Relaxed surfaces of CTi2Mg2 (P-3m1)

Miller indices refer to the conventional cell with roughly a = 3.1 Å, c = 9.8 Å. A slab's termination, or an adsorbate's site, needn't be the most stable one. Unless it was free, the lattice is the bulk crystal's, which may come from another functional.

A (0001) slab (2 C, 4 Mg and 4 Ti atoms), relaxed in r2SCAN:
10
Lattice="3.1074 0 0 -1.5537 2.6911 0 0 0 32.0087" pbc="T T F"
Mg 0 1.794 7.346
Ti 1.554 0.897 9.895
C 0 0 11.017
Ti 0 1.794 12.135
Mg 1.554 0.897 14.674
Mg 0 1.794 17.334
Ti 1.554 0.897 19.874
C 0 0 20.992
Ti 0 1.794 22.114
Mg 1.554 0.897 24.663
